Relaxed surfaces of Ti2CN (P4/mmm)

Miller indices refer to the conventional cell with roughly a = 3.0 Å, c = 4.3 Å. A slab's termination, or an adsorbate's site, needn't be the most stable one. Unless it was free, the lattice is the bulk crystal's, which may come from another functional.

A (001) slab (4 C, 4 N and 8 Ti atoms), relaxed in r2SCAN with the first 8 atoms held:
16
Lattice="3.0246 0 0 0 3.0246 0 0 0 29.6627" pbc="T T F"
Ti 0 0 11.625
C 1.512 1.512 11.625
N 0 0 13.763
Ti 1.512 1.512 13.763
Ti 0 0 15.9
C 1.512 1.512 15.9
N 0 0 18.038
Ti 1.512 1.512 18.038
C 1.512 1.512 7.337
Ti 0 0 7.452
N 0 0 9.464
Ti 1.512 1.512 9.51
Ti 0 0 20.133
C 1.512 1.512 20.202
Ti 1.512 1.512 22.197
N 0 0 22.336

A (110) slab (7 C, 7 N and 14 Ti atoms), relaxed in r2SCAN:
28
Lattice="4.275 0 0 0 4.2774 0 0 0 27.5323" pbc="T T F"
C 0 2.139 7.286
Ti 0 0 7.429
N 2.138 0 7.375
Ti 2.138 2.139 7.476
C 0 0 9.456
Ti 2.138 0 9.516
Ti 0 2.139 9.514
N 2.138 2.139 9.475
Ti 0 0 11.636
N 2.138 0 11.646
C 0 2.139 11.624
Ti 2.138 2.139 11.598
C 0 0 13.766
Ti 2.138 0 13.766
Ti 0 2.139 13.766
N 2.138 2.139 13.766
Ti 0 0 15.897
N 2.138 0 15.886
C 0 2.139 15.908
Ti 2.138 2.139 15.934
Ti 2.138 0 18.016
Ti 0 2.139 18.018
C 0 0 18.077
N 2.138 2.139 18.057
Ti 0 0 20.103
Ti 2.138 2.139 20.056
N 2.138 0 20.157
C 0 2.139 20.246

A (001) slab (2 C, 2 N and 4 Ti atoms), relaxed in r2SCAN with the first 4 atoms held:
8
Lattice="3.0246 0 0 0 3.0246 0 0 0 21.1126" pbc="T T F"
C 1.512 1.512 6.092
Ti 0 0 6.209
N 0 0 8.238
Ti 1.512 1.512 8.238
Ti 0 0 10.342
C 1.512 1.512 10.406
Ti 1.512 1.512 12.4
N 0 0 12.539

A (001) slab with H added as an adsorbate (8 C, 1 H, 8 N and 16 Ti atoms), relaxed in r2SCAN with the first 16 atoms held:
33
Lattice="6.0492 0 0 0 6.0492 0 0 0 21.1126" pbc="T T F"
N 0 0 6.074
N 3.025 0 6.074
N 0 3.025 6.074
N 3.025 3.025 6.074
Ti 1.512 1.512 6.219
Ti 4.537 1.512 6.219
Ti 1.512 4.537 6.219
Ti 4.537 4.537 6.219
Ti 0 0 8.238
Ti 3.025 0 8.238
C 1.512 1.512 8.238
C 4.537 1.512 8.238
Ti 0 3.025 8.238
Ti 3.025 3.025 8.238
C 1.512 4.537 8.238
C 4.537 4.537 8.238
Ti 1.512 1.512 10.33
Ti 4.537 1.513 10.337
Ti 1.512 4.537 10.337
Ti 4.537 4.537 10.316
N 0.002 0.002 10.406
N 3.023 0.002 10.406
N 0.002 3.023 10.406
N 3.023 3.023 10.406
Ti 3.05 3.051 12.387
Ti 6.024 3.051 12.387
Ti 3.05 6.025 12.386
Ti 6.024 6.025 12.386
C 4.537 1.514 12.523
C 1.512 4.538 12.523
C 4.537 4.538 12.531
C 1.512 1.514 12.587
H 1.512 1.493 13.703

A (001) slab with H added as an adsorbate (8 C, 1 H, 8 N and 16 Ti atoms), relaxed in r2SCAN with the first 16 atoms held:
33
Lattice="6.0492 0 0 0 6.0492 0 0 0 21.1126" pbc="T T F"
C 1.512 1.512 6.092
C 4.537 1.512 6.092
C 1.512 4.537 6.092
C 4.537 4.537 6.092
Ti 0 0 6.209
Ti 3.025 0 6.209
Ti 0 3.025 6.209
Ti 3.025 3.025 6.209
N 0 0 8.238
N 3.025 0 8.238
Ti 1.512 1.512 8.238
Ti 4.537 1.512 8.238
N 0 3.025 8.238
N 3.025 3.025 8.238
Ti 1.512 4.537 8.238
Ti 4.537 4.537 8.238
Ti 0 0 10.275
Ti 3.025 0 10.341
Ti 0 3.025 10.341
Ti 3.025 3.025 10.323
C 1.506 1.506 10.405
C 4.543 1.506 10.405
C 1.506 4.543 10.405
C 4.543 4.543 10.405
Ti 1.554 1.554 12.395
Ti 4.495 1.554 12.395
Ti 1.554 4.495 12.395
Ti 4.495 4.495 12.395
N 3.024 0 12.566
N 0 3.024 12.566
N 3.025 3.025 12.557
N 0 0 12.802
H 6.048 6.048 13.833
